Relaxed point defects in Te3Ca2Mg2As2Zn4Se2 (R3m)

Each is one defect in a periodic cell, named by the atoms that it adds and removes. Nearby atoms may have rearranged, and its site needn't be the most stable one. Unless it was free, the lattice is the bulk crystal's, which may come from another functional.

One Te vacancy (As14Ca14Mg14Se14Te20Zn28), relaxed in r2SCAN+rVV10:
104
Lattice="8.3045 7.1919 0 -18.685 -3.5959 0 -4.1522 -2.3973 24.1625" pbc="T T T"
Ca -16.646 -2.418 1.847
Ca -10.352 1.219 1.942
Ca -12.511 -2.387 1.977
Ca -6.223 1.192 1.952
Ca -2.06 1.206 1.958
Ca 4.128 4.738 1.967
Ca -0.021 4.784 1.952
Te -10.423 -1.16 3.929
Te -6.216 -1.23 3.93
Te -4.132 2.427 3.942
Te 0.105 2.379 3.925
Te -8.243 2.494 3.917
Te 6.211 5.951 3.911
Mg -15.712 -1.873 5.024
Mg -6.222 1.198 5.624
Mg -2.001 1.185 5.637
Mg -10.326 1.283 5.627
Mg -0.016 4.79 5.62
Mg -12.412 -2.375 5.684
Mg 4.197 4.829 5.684
As -18.733 -3.627 7.212
As -12.466 0.007 7.213
As -8.284 0.011 7.175
As -4.132 0.022 7.205
As -6.211 3.646 7.154
As -2.036 3.607 7.194
As 2.137 3.586 7.155
Zn -6.201 -1.213 7.944
Zn -4.149 2.439 7.944
Zn 0.078 2.357 7.892
Zn -8.301 2.464 7.889
Zn -10.364 -1.177 7.962
Zn 6.24 6.006 8.046
Zn -14.514 -1.195 8.054
Zn -18.738 -3.632 9.791
Zn -12.467 0.006 9.833
Zn -8.292 0.017 9.764
Zn -4.151 -0.002 9.802
Zn -6.218 3.613 9.802
Zn -2.047 3.604 9.781
Zn 2.103 3.59 9.803
Se -10.37 -1.186 10.511
Se -6.233 -1.203 10.507
Se -8.301 2.409 10.468
Se -4.14 2.408 10.501
Se 0.017 2.386 10.47
Se -14.53 -1.203 10.593
Se 6.19 5.977 10.614
Se -18.692 -3.598 13.643
Se -14.542 -3.604 13.648
Se -8.315 -0.003 13.641
Se -4.165 -0.003 13.648
Se -2.086 3.59 13.64
Se 2.065 3.593 13.646
Se -12.465 -0.006 13.655
Zn -16.617 -2.401 14.326
Zn -12.466 -2.406 14.328
Zn -8.317 -2.4 14.323
Zn -10.388 1.197 14.327
Zn -6.242 1.192 14.33
Zn -2.085 1.193 14.324
Zn 4.142 4.791 14.325
Zn -18.691 -3.601 16.216
Zn -14.54 -3.602 16.219
Zn -12.463 -0.006 16.222
Zn -8.312 -0.005 16.215
Zn -4.16 -0.004 16.219
Zn -2.082 3.59 16.214
Zn 2.069 3.591 16.217
As -16.616 -2.403 16.945
As -12.464 -2.405 16.946
As -8.313 -2.402 16.943
As -10.388 1.194 16.946
As -6.238 1.192 16.949
As -2.084 1.193 16.943
As 4.143 4.79 16.946
Ca -20.771 -4.8 18.739
Ca -14.541 -1.203 18.739
Ca -10.388 -1.208 18.739
Ca -6.239 -1.206 18.741
Ca -8.315 2.391 18.738
Ca -4.16 2.391 18.74
Ca -0.008 2.393 18.738
Te -18.691 -3.599 20.737
Te -14.546 -3.601 20.738
Te -12.459 -0.01 20.736
Te -8.316 -0.006 20.741
Te -4.167 -0.003 20.739
Te -2.085 3.584 20.739
Te 2.068 3.588 20.741
Mg -20.767 -4.801 22.4
Mg -14.535 -1.212 22.417
Mg -10.377 -1.223 22.427
Mg -6.256 -1.196 22.425
Mg -8.313 2.398 22.425
Mg -4.177 2.393 22.424
Mg -0.001 2.394 22.426
Te -12.458 -2.404 24.12
Te -8.303 -2.422 24.15
Te -10.379 1.194 24.116
Te -6.26 1.204 24.14
Te -2.083 1.197 24.113
Te 4.129 4.787 24.09
Te -16.623 -2.407 24.152
